Relaxed structures from a DFT study of W on Mo's site in free-standing monolayer MoSSe (Janus 2H)

They can include metastable forms and reference structures, such as a clean host or a free molecule. Learned potentials proposed many of the starting structures, and made any amorphous part.

A slab (Mo35S36Se36W, charge +2, net moment 2 μB), relaxed in r2SCAN+rVV10:
108
Lattice="19.4219 0 0 -9.7109 16.8198 0 0 0 19" pbc="T T F"
Se -0.001 1.867 7.893
Se 3.242 1.871 7.892
Se 6.475 1.865 7.894
Se 9.709 1.868 7.894
Se 12.948 1.87 7.893
Se 16.183 1.869 7.89
Se -1.618 4.673 7.894
Se 1.618 4.669 7.894
Se 4.854 4.672 7.894
Se 8.093 4.673 7.894
Se 11.33 4.67 7.893
Se 14.564 4.674 7.893
Se -3.236 7.474 7.895
Se -0.002 7.475 7.896
Se 3.238 7.476 7.895
Se 6.474 7.473 7.894
Se 9.709 7.475 7.893
Se 12.949 7.477 7.894
Se -4.857 10.279 7.896
Se -1.617 10.28 7.897
Se 1.62 10.277 7.896
Se 4.854 10.279 7.895
Se 8.093 10.279 7.894
Se 11.33 10.276 7.895
Se -6.472 13.082 7.896
Se -3.236 13.08 7.897
Se -0.002 13.082 7.897
Se 3.24 13.083 7.896
Se 6.476 13.08 7.895
Se 9.71 13.078 7.892
Se -8.092 15.883 7.894
Se -4.857 15.885 7.896
Se -1.618 15.886 7.896
Se 1.619 15.883 7.895
Se 4.854 15.885 7.893
Se 8.094 15.886 7.894
W 0.004 0 9.592
Mo 3.236 0.006 9.586
Mo 9.713 0.001 9.588
Mo 12.946 0.002 9.586
Mo 16.182 0 9.584
Mo 1.624 2.799 9.585
Mo 4.86 2.804 9.587
Mo 8.09 2.805 9.587
Mo 11.329 2.8 9.586
Mo 14.569 2.805 9.585
Mo 17.797 2.805 9.584
Mo 0.003 5.606 9.587
Mo 3.234 5.607 9.587
Mo 6.473 5.603 9.586
Mo 9.714 5.607 9.586
Mo 12.945 5.609 9.586
Mo 16.184 5.603 9.587
Mo -4.853 8.41 9.588
Mo -1.621 8.411 9.589
Mo 1.618 8.406 9.589
Mo 4.858 8.41 9.587
Mo 8.09 8.411 9.586
Mo 11.328 8.406 9.587
Mo -3.238 11.209 9.589
Mo 0.004 11.213 9.589
Mo 3.236 11.215 9.589
Mo 6.474 11.21 9.588
Mo 9.714 11.213 9.587
Mo 12.944 11.214 9.588
Mo -4.853 14.017 9.59
Mo -1.621 14.018 9.59
Mo 1.619 14.013 9.588
Mo 4.861 14.019 9.587
Mo 8.094 14.014 9.585
Mo 11.327 14.009 9.585
Mo -3.238 16.817 9.589
S -0.003 1.864 11.106
S 3.243 1.873 11.109
S 6.477 1.867 11.109
S 9.709 1.87 11.108
S 12.95 1.871 11.106
S 16.183 1.867 11.106
S -1.617 4.671 11.107
S 1.619 4.666 11.108
S 4.853 4.672 11.108
S 8.095 4.674 11.107
S 11.33 4.669 11.107
S 14.563 4.672 11.107
S -3.237 7.471 11.109
S -0.003 7.474 11.109
S 3.24 7.475 11.108
S 6.475 7.471 11.107
S 9.708 7.475 11.107
S 12.949 7.477 11.108
S -4.86 10.278 11.109
S -1.616 10.28 11.11
S 1.621 10.275 11.109
S 4.854 10.279 11.109
S 8.094 10.28 11.108
S 11.329 10.274 11.108
S -6.474 13.084 11.109
S -3.236 13.079 11.11
S -0.002 13.082 11.109
S 3.241 13.085 11.108
S 6.478 13.08 11.108
S 9.709 13.079 11.109
S -8.095 15.884 11.107
S -4.861 15.887 11.109
S -1.617 15.888 11.109
S 1.62 15.883 11.108
S 4.854 15.888 11.107
S 8.099 15.891 11.106

A slab (Mo35S36Se36W, charge +1, net moment 1 μB), relaxed in r2SCAN+rVV10:
108
Lattice="19.4219 0 0 -9.7109 16.8198 0 0 0 19" pbc="T T F"
Se -0.001 1.867 7.896
Se 3.239 1.87 7.893
Se 6.475 1.867 7.893
Se 9.71 1.867 7.894
Se 12.947 1.869 7.894
Se 16.182 1.87 7.893
Se -1.62 4.671 7.896
Se 1.618 4.67 7.895
Se 4.854 4.672 7.893
Se 8.092 4.672 7.893
Se 11.329 4.671 7.894
Se 14.565 4.673 7.894
Se -3.237 7.474 7.896
Se -0.001 7.474 7.897
Se 3.236 7.475 7.895
Se 6.473 7.475 7.894
Se 9.709 7.474 7.894
Se 12.947 7.476 7.895
Se -4.856 10.278 7.896
Se -1.619 10.278 7.897
Se 1.619 10.278 7.896
Se 4.855 10.278 7.895
Se 8.091 10.278 7.894
Se 11.33 10.277 7.895
Se -6.475 13.081 7.897
Se -3.237 13.081 7.897
Se 0 13.081 7.896
Se 3.238 13.083 7.896
Se 6.476 13.082 7.896
Se 9.711 13.078 7.893
Se -8.093 15.884 7.896
Se -4.857 15.884 7.895
Se -1.618 15.884 7.895
Se 1.619 15.884 7.895
Se 4.856 15.886 7.896
Se 8.094 15.886 7.896
W 0.002 -0.002 9.594
Mo 3.239 0.004 9.585
Mo 6.473 -0.002 9.586
Mo 9.712 -0.001 9.586
Mo 12.949 0.001 9.586
Mo 16.182 0.003 9.586
Mo 1.622 2.801 9.585
Mo 4.858 2.803 9.584
Mo 8.092 2.804 9.584
Mo 11.327 2.802 9.585
Mo 14.566 2.803 9.586
Mo 17.799 2.803 9.586
Mo 0.001 5.604 9.588
Mo 3.236 5.606 9.586
Mo 6.472 5.605 9.585
Mo 9.711 5.605 9.584
Mo 12.947 5.607 9.586
Mo 16.182 5.605 9.587
Mo -4.855 8.409 9.587
Mo -1.619 8.41 9.588
Mo 1.617 8.408 9.587
Mo 4.856 8.409 9.586
Mo 8.091 8.41 9.585
Mo 11.327 8.408 9.586
Mo -6.475 11.213 9.588
Mo -3.239 11.211 9.588
Mo 0.001 11.212 9.588
Mo 3.238 11.214 9.587
Mo 6.473 11.212 9.587
Mo 9.711 11.21 9.586
Mo -4.856 14.016 9.588
Mo -1.619 14.017 9.588
Mo 1.618 14.015 9.587
Mo 4.859 14.017 9.587
Mo 8.096 14.013 9.586
Mo 11.326 14.011 9.587
S -0.001 1.863 11.106
S 3.242 1.871 11.105
S 6.475 1.869 11.104
S 9.71 1.868 11.104
S 12.947 1.869 11.104
S 16.181 1.87 11.106
S -1.62 4.67 11.106
S 1.619 4.669 11.106
S 4.855 4.671 11.104
S 8.092 4.672 11.103
S 11.328 4.671 11.104
S 14.564 4.672 11.105
S -3.238 7.474 11.106
S -0.001 7.473 11.106
S 3.237 7.474 11.105
S 6.474 7.474 11.104
S 9.709 7.474 11.104
S 12.946 7.475 11.105
S -4.857 10.277 11.106
S -1.619 10.278 11.106
S 1.62 10.278 11.106
S 4.856 10.278 11.106
S 8.092 10.277 11.105
S 11.329 10.276 11.105
S -6.475 13.082 11.106
S -3.237 13.082 11.106
S 0.001 13.082 11.106
S 3.239 13.083 11.105
S 6.477 13.082 11.106
S 9.711 13.076 11.107
S -8.095 15.886 11.106
S -4.857 15.886 11.105
S -1.619 15.886 11.105
S 1.619 15.885 11.105
S 4.857 15.887 11.106
S 8.098 15.889 11.106

A slab (Mo35S36Se36W), relaxed in r2SCAN+rVV10:
108
Lattice="19.4219 0 0 -9.7109 16.8198 0 0 0 19" pbc="T T F"
Se 0 1.868 7.893
Se 3.241 1.871 7.892
Se 6.475 1.868 7.895
Se 9.711 1.868 7.895
Se 12.947 1.869 7.894
Se 16.182 1.871 7.891
Se -1.619 4.671 7.894
Se 1.619 4.671 7.895
Se 4.856 4.673 7.895
Se 8.093 4.672 7.895
Se 11.329 4.672 7.894
Se 14.566 4.673 7.894
Se -3.237 7.475 7.895
Se 0 7.474 7.896
Se 3.237 7.475 7.895
Se 6.474 7.475 7.895
Se 9.711 7.475 7.895
Se 12.948 7.475 7.895
Se -4.855 10.279 7.895
Se -1.618 10.278 7.896
Se 1.618 10.278 7.896
Se 4.855 10.279 7.895
Se 8.092 10.277 7.894
Se 11.33 10.277 7.894
Se -6.475 13.082 7.894
Se -3.238 13.082 7.896
Se 0 13.082 7.896
Se 3.238 13.082 7.895
Se 6.475 13.082 7.894
Se 9.711 13.078 7.891
Se -8.093 15.885 7.893
Se -4.856 15.886 7.894
Se -1.619 15.885 7.895
Se 1.618 15.885 7.895
Se 4.856 15.886 7.894
Se 8.093 15.885 7.893
W 0 0 9.589
Mo 3.239 0.004 9.583
Mo 6.473 0 9.586
Mo 9.711 0 9.585
Mo 12.949 0 9.585
Mo 16.183 0.004 9.582
Mo 1.623 2.802 9.583
Mo 4.857 2.804 9.585
Mo 8.093 2.803 9.585
Mo 11.329 2.803 9.585
Mo 14.565 2.804 9.584
Mo 17.799 2.802 9.583
Mo -3.237 5.606 9.585
Mo 0 5.604 9.586
Mo 3.237 5.606 9.586
Mo 6.474 5.607 9.585
Mo 9.711 5.606 9.585
Mo 12.948 5.607 9.585
Mo -4.855 8.41 9.586
Mo -1.618 8.409 9.586
Mo 1.619 8.409 9.586
Mo 4.855 8.41 9.586
Mo 8.092 8.409 9.585
Mo 11.33 8.409 9.585
Mo -6.474 11.213 9.585
Mo -3.237 11.213 9.586
Mo 0 11.213 9.586
Mo 3.237 11.213 9.586
Mo 6.474 11.213 9.585
Mo 9.711 11.211 9.584
Mo -4.857 14.017 9.586
Mo -1.619 14.016 9.586
Mo 1.619 14.016 9.586
Mo 4.857 14.018 9.585
Mo 8.096 14.012 9.582
Mo 11.326 14.012 9.583
S 0 1.863 11.107
S 3.24 1.87 11.108
S 6.475 1.869 11.108
S 9.711 1.868 11.108
S 12.948 1.869 11.107
S 16.181 1.87 11.107
S -1.619 4.669 11.108
S 1.619 4.669 11.108
S 4.856 4.672 11.108
S 8.093 4.672 11.108
S 11.329 4.672 11.108
S 14.566 4.672 11.108
S -3.237 7.474 11.108
S 0 7.474 11.109
S 3.237 7.475 11.109
S 6.474 7.475 11.108
S 9.711 7.475 11.108
S 12.948 7.475 11.108
S -4.856 10.279 11.109
S -1.619 10.278 11.109
S 1.619 10.279 11.109
S 4.856 10.279 11.109
S 8.092 10.278 11.108
S 11.33 10.278 11.108
S -6.477 13.083 11.108
S -3.238 13.083 11.108
S 0 13.082 11.109
S 3.238 13.083 11.108
S 6.476 13.083 11.108
S 9.711 13.078 11.108
S -8.097 15.888 11.107
S -4.857 15.887 11.109
S -1.619 15.885 11.109
S 1.619 15.885 11.108
S 4.858 15.887 11.108
S 8.097 15.888 11.107

A slab (Mo35S36Se36W), relaxed in HSE06:
108
Lattice="19.289 0 0 -9.6445 16.7047 0 0 0 19" pbc="T T F"
Se 0 1.86 7.898
Se 3.218 1.858 7.898
Se 6.431 1.855 7.899
Se 9.645 1.855 7.9
Se 12.858 1.855 7.9
Se 16.071 1.858 7.899
Se -1.609 4.64 7.901
Se 1.607 4.64 7.901
Se 4.822 4.641 7.899
Se 8.037 4.64 7.899
Se 11.252 4.64 7.9
Se 14.466 4.641 7.9
Se -3.214 7.425 7.901
Se 0 7.424 7.902
Se 3.214 7.424 7.901
Se 6.429 7.425 7.9
Se 9.644 7.424 7.899
Se 12.86 7.425 7.9
Se -4.822 10.209 7.901
Se -1.607 10.208 7.902
Se 1.608 10.209 7.903
Se 4.822 10.209 7.902
Se 8.036 10.208 7.9
Se 11.252 10.208 7.9
Se -6.43 12.992 7.9
Se -3.215 12.993 7.902
Se 0.001 12.992 7.902
Se 3.216 12.993 7.903
Se 6.43 12.992 7.902
Se 9.645 12.989 7.899
Se -8.034 15.775 7.898
Se -4.821 15.777 7.9
Se -1.607 15.776 7.901
Se 1.608 15.776 7.902
Se 4.822 15.777 7.902
Se 8.034 15.775 7.899
W 0 0 9.589
Mo 3.22 0.004 9.581
Mo 6.43 0 9.582
Mo 9.645 0 9.583
Mo 12.859 0 9.584
Mo 16.071 0.004 9.583
Mo 1.613 2.785 9.581
Mo 4.825 2.785 9.581
Mo 8.038 2.784 9.581
Mo 11.251 2.784 9.582
Mo 14.464 2.786 9.582
Mo 17.676 2.785 9.582
Mo -3.215 5.569 9.583
Mo -0.001 5.567 9.584
Mo 3.214 5.568 9.583
Mo 6.43 5.568 9.581
Mo 9.644 5.568 9.581
Mo 12.859 5.569 9.582
Mo -4.822 8.352 9.583
Mo -1.608 8.352 9.584
Mo 1.607 8.352 9.584
Mo 4.822 8.352 9.583
Mo 8.037 8.352 9.582
Mo 11.252 8.352 9.582
Mo -6.43 11.136 9.583
Mo -3.215 11.136 9.583
Mo 0 11.136 9.585
Mo 3.215 11.136 9.585
Mo 6.429 11.136 9.584
Mo 9.644 11.134 9.582
Mo -4.823 13.921 9.583
Mo -1.607 13.921 9.584
Mo 1.608 13.921 9.585
Mo 4.824 13.922 9.585
Mo 8.04 13.915 9.583
Mo 11.25 13.915 9.581
S 0 1.856 11.101
S 3.219 1.858 11.098
S 6.431 1.856 11.098
S 9.644 1.856 11.098
S 12.858 1.857 11.098
S 16.07 1.859 11.099
S -1.609 4.64 11.099
S 1.608 4.639 11.099
S 4.823 4.64 11.097
S 8.037 4.64 11.097
S 11.251 4.64 11.097
S 14.465 4.641 11.099
S -3.216 7.424 11.099
S 0 7.423 11.1
S 3.215 7.423 11.099
S 6.43 7.424 11.098
S 9.644 7.424 11.097
S 12.859 7.424 11.098
S -4.823 10.208 11.099
S -1.608 10.208 11.1
S 1.608 10.208 11.1
S 4.823 10.208 11.1
S 8.037 10.207 11.098
S 11.252 10.207 11.098
S -6.431 12.992 11.099
S -3.216 12.993 11.099
S 0 12.993 11.1
S 3.216 12.993 11.101
S 6.432 12.992 11.1
S 9.645 12.988 11.099
S -8.036 15.777 11.1
S -4.822 15.778 11.099
S -1.608 15.777 11.099
S 1.607 15.777 11.1
S 4.823 15.778 11.101
S 8.038 15.777 11.102

A slab (Mo35S36Se36W, charge -1, net moment 1 μB), relaxed in r2SCAN+rVV10:
108
Lattice="19.4219 0 0 -9.7109 16.8198 0 0 0 19" pbc="T T F"
Se 0.001 1.869 7.895
Se 3.242 1.87 7.893
Se 6.476 1.868 7.897
Se 9.712 1.868 7.897
Se 12.947 1.869 7.897
Se 16.182 1.871 7.894
Se -1.619 4.672 7.897
Se 1.619 4.671 7.897
Se 4.856 4.673 7.896
Se 8.093 4.672 7.897
Se 11.33 4.672 7.897
Se 14.566 4.674 7.897
Se -3.236 7.476 7.898
Se 0 7.475 7.898
Se 3.237 7.475 7.898
Se 6.474 7.475 7.897
Se 9.711 7.475 7.897
Se 12.949 7.476 7.897
Se -4.854 10.278 7.898
Se -1.617 10.279 7.899
Se 1.619 10.279 7.899
Se 4.856 10.279 7.898
Se 8.092 10.277 7.896
Se 11.331 10.277 7.897
Se -6.473 13.081 7.896
Se -3.236 13.082 7.899
Se 0.001 13.082 7.899
Se 3.239 13.083 7.899
Se 6.475 13.082 7.897
Se 9.712 13.078 7.893
Se -8.092 15.885 7.895
Se -4.854 15.885 7.896
Se -1.617 15.884 7.898
Se 1.62 15.885 7.898
Se 4.857 15.886 7.898
Se 8.094 15.886 7.896
W 0.001 0 9.588
Mo 3.241 0.004 9.583
Mo 6.475 -0.001 9.587
Mo 9.712 0 9.585
Mo 12.95 0 9.587
Mo 16.184 0.005 9.585
Mo 1.625 2.802 9.584
Mo 4.858 2.804 9.583
Mo 8.094 2.803 9.586
Mo 11.329 2.803 9.587
Mo 14.565 2.804 9.584
Mo 17.799 2.802 9.584
Mo -3.237 5.606 9.587
Mo 0.001 5.605 9.585
Mo 3.237 5.605 9.586
Mo 6.474 5.607 9.586
Mo 9.711 5.606 9.584
Mo 12.948 5.607 9.586
Mo -4.856 8.409 9.585
Mo -1.618 8.409 9.587
Mo 1.618 8.409 9.587
Mo 4.856 8.41 9.584
Mo 8.092 8.409 9.586
Mo 11.33 8.409 9.586
Mo -6.474 11.213 9.586
Mo -3.237 11.213 9.587
Mo 0.001 11.213 9.586
Mo 3.238 11.214 9.587
Mo 6.475 11.214 9.586
Mo 9.711 11.211 9.583
Mo -4.856 14.017 9.585
Mo -1.618 14.016 9.588
Mo 1.62 14.017 9.588
Mo 4.858 14.018 9.585
Mo 8.097 14.012 9.584
Mo 11.327 14.011 9.583
S 0 1.862 11.104
S 3.243 1.871 11.105
S 6.474 1.869 11.106
S 9.711 1.867 11.106
S 12.949 1.87 11.106
S 16.181 1.872 11.105
S -1.617 4.67 11.105
S 1.618 4.67 11.106
S 4.856 4.67 11.105
S 8.094 4.672 11.106
S 11.329 4.673 11.106
S 14.566 4.671 11.106
S -3.238 7.476 11.107
S 0 7.473 11.106
S 3.239 7.475 11.106
S 6.473 7.476 11.105
S 9.711 7.474 11.106
S 12.949 7.476 11.106
S -4.856 10.277 11.106
S -1.617 10.279 11.107
S 1.619 10.279 11.107
S 4.857 10.277 11.106
S 8.094 10.279 11.105
S 11.329 10.279 11.105
S -6.475 13.083 11.105
S -3.239 13.083 11.106
S 0.001 13.081 11.107
S 3.241 13.083 11.107
S 6.477 13.084 11.106
S 9.712 13.076 11.106
S -8.096 15.887 11.103
S -4.857 15.885 11.106
S -1.617 15.886 11.107
S 1.619 15.887 11.107
S 4.859 15.886 11.107
S 8.1 15.889 11.105

A slab (Mo35S36Se36W, charge -2, net moment 2 μB), relaxed in r2SCAN+rVV10:
108
Lattice="19.4219 0 0 -9.7109 16.8198 0 0 0 19" pbc="T T F"
Se 0.002 1.869 7.895
Se 3.241 1.871 7.897
Se 6.475 1.868 7.899
Se 9.711 1.868 7.901
Se 12.947 1.869 7.899
Se 16.182 1.871 7.897
Se -1.618 4.672 7.899
Se 1.62 4.672 7.899
Se 4.856 4.673 7.9
Se 8.093 4.672 7.9
Se 11.329 4.672 7.9
Se 14.567 4.674 7.899
Se -3.237 7.475 7.9
Se 0.001 7.474 7.902
Se 3.238 7.475 7.901
Se 6.474 7.475 7.901
Se 9.711 7.475 7.9
Se 12.947 7.475 7.901
Se -4.856 10.278 7.9
Se -1.618 10.278 7.9
Se 1.619 10.278 7.901
Se 4.857 10.278 7.9
Se 8.092 10.277 7.899
Se 11.33 10.277 7.899
Se -6.474 13.081 7.898
Se -3.238 13.082 7.901
Se 0 13.082 7.901
Se 3.238 13.082 7.902
Se 6.475 13.081 7.899
Se 9.712 13.078 7.897
Se -8.093 15.886 7.895
Se -4.855 15.886 7.899
Se -1.619 15.886 7.901
Se 1.618 15.886 7.9
Se 4.856 15.886 7.899
Se 8.094 15.886 7.895
W -0.001 0 9.587
Mo 3.239 0.001 9.583
Mo 6.472 0 9.587
Mo 12.948 0 9.586
Mo 16.187 0 9.583
Mo -1.618 2.802 9.583
Mo 1.621 2.803 9.584
Mo 4.859 2.804 9.586
Mo 8.092 2.804 9.587
Mo 11.33 2.803 9.587
Mo 14.564 2.806 9.585
Mo -3.237 5.605 9.586
Mo 0.002 5.601 9.587
Mo 3.237 5.605 9.587
Mo 6.475 5.604 9.587
Mo 9.71 5.606 9.587
Mo 12.949 5.604 9.587
Mo -4.855 8.41 9.587
Mo -1.62 8.41 9.587
Mo 1.621 8.409 9.588
Mo 4.855 8.411 9.587
Mo 8.093 8.41 9.587
Mo 11.328 8.411 9.587
Mo -3.237 11.211 9.587
Mo 0 11.213 9.587
Mo 3.239 11.211 9.587
Mo 6.475 11.213 9.587
Mo 9.712 11.209 9.586
Mo 12.946 11.213 9.586
Mo -8.092 14.015 9.583
Mo -4.86 14.02 9.586
Mo -1.618 14.018 9.588
Mo 1.618 14.019 9.587
Mo 4.861 14.019 9.587
Mo 8.095 14.016 9.583
Mo 0.001 16.818 9.587
S 0.001 1.861 11.103
S 3.24 1.869 11.102
S 6.475 1.869 11.105
S 9.711 1.868 11.104
S 12.948 1.869 11.104
S 16.183 1.869 11.101
S -1.618 4.669 11.104
S 1.62 4.669 11.105
S 4.856 4.672 11.105
S 8.093 4.672 11.105
S 11.329 4.672 11.104
S 14.567 4.672 11.105
S -3.237 7.474 11.104
S 0 7.473 11.104
S 3.238 7.474 11.105
S 6.474 7.475 11.104
S 9.711 7.475 11.105
S 12.947 7.475 11.104
S -4.857 10.279 11.104
S -1.618 10.278 11.104
S 1.619 10.278 11.104
S 4.857 10.279 11.105
S 8.093 10.278 11.104
S 11.33 10.278 11.105
S -6.476 13.083 11.104
S -3.24 13.083 11.103
S 0 13.082 11.104
S 3.239 13.083 11.103
S 6.478 13.083 11.104
S 9.712 13.079 11.101
S -8.098 15.889 11.101
S -4.858 15.887 11.105
S -1.62 15.886 11.105
S 1.619 15.886 11.105
S 4.859 15.887 11.104
S 8.1 15.889 11.103

A slab (Mo35S36Se36W), relaxed in rev-vdW-DF2:
108
Lattice="19.416 0 0 -9.708 16.8147 0 0 0 19" pbc="T T F"
Se 0 1.87 7.878
Se 3.24 1.87 7.878
Se 6.473 1.868 7.881
Se 9.708 1.868 7.881
Se 12.943 1.868 7.88
Se 16.177 1.871 7.878
Se -1.619 4.671 7.88
Se 1.619 4.671 7.881
Se 4.855 4.672 7.881
Se 8.09 4.671 7.881
Se 11.326 4.671 7.881
Se 14.561 4.672 7.88
Se -3.236 7.474 7.882
Se 0 7.473 7.882
Se 3.236 7.473 7.882
Se 6.472 7.473 7.881
Se 9.708 7.473 7.881
Se 12.944 7.473 7.881
Se -4.854 10.276 7.882
Se -1.618 10.276 7.882
Se 1.618 10.276 7.882
Se 4.854 10.276 7.881
Se 8.089 10.274 7.88
Se 11.327 10.275 7.88
Se -6.472 13.078 7.881
Se -3.237 13.078 7.882
Se 0 13.078 7.882
Se 3.236 13.078 7.882
Se 6.472 13.077 7.88
Se 9.708 13.074 7.878
Se -8.089 15.88 7.879
Se -4.854 15.881 7.881
Se -1.618 15.88 7.882
Se 1.618 15.88 7.881
Se 4.854 15.881 7.88
Se 8.089 15.88 7.878
W 0 0 9.592
Mo 3.239 0.004 9.586
Mo 6.472 0 9.588
Mo 9.708 0 9.588
Mo 12.944 0 9.587
Mo 16.177 0.004 9.585
Mo 1.623 2.803 9.586
Mo 4.856 2.804 9.587
Mo 8.091 2.803 9.588
Mo 11.325 2.802 9.588
Mo 14.56 2.804 9.586
Mo 17.793 2.803 9.585
Mo -3.236 5.605 9.588
Mo 0 5.603 9.588
Mo 3.236 5.605 9.588
Mo 6.472 5.605 9.588
Mo 9.708 5.605 9.588
Mo 12.944 5.605 9.588
Mo -4.854 8.407 9.588
Mo -1.618 8.407 9.589
Mo 1.618 8.407 9.589
Mo 4.854 8.407 9.588
Mo 8.09 8.407 9.588
Mo 11.326 8.407 9.588
Mo -6.472 11.21 9.588
Mo -3.236 11.21 9.589
Mo 0 11.21 9.589
Mo 3.236 11.21 9.588
Mo 6.472 11.21 9.588
Mo 9.708 11.208 9.587
Mo -4.856 14.013 9.588
Mo -1.618 14.012 9.589
Mo 1.618 14.012 9.588
Mo 4.855 14.013 9.587
Mo 8.092 14.008 9.585
Mo 11.323 14.008 9.585
S 0 1.865 11.121
S 3.239 1.87 11.121
S 6.473 1.869 11.122
S 9.708 1.868 11.122
S 12.944 1.869 11.121
S 16.177 1.87 11.12
S -1.619 4.669 11.121
S 1.618 4.669 11.122
S 4.855 4.671 11.122
S 8.09 4.671 11.122
S 11.326 4.671 11.121
S 14.561 4.671 11.121
S -3.236 7.473 11.122
S 0 7.472 11.122
S 3.236 7.473 11.122
S 6.472 7.473 11.122
S 9.708 7.473 11.122
S 12.944 7.473 11.122
S -4.854 10.276 11.122
S -1.618 10.276 11.122
S 1.618 10.276 11.122
S 4.854 10.276 11.122
S 8.09 10.275 11.121
S 11.326 10.275 11.121
S -6.474 13.079 11.121
S -3.237 13.079 11.122
S 0 13.078 11.122
S 3.237 13.079 11.121
S 6.474 13.079 11.121
S 9.708 13.074 11.121
S -8.093 15.882 11.121
S -4.855 15.882 11.122
S -1.618 15.881 11.122
S 1.619 15.881 11.122
S 4.855 15.882 11.121
S 8.093 15.882 11.121
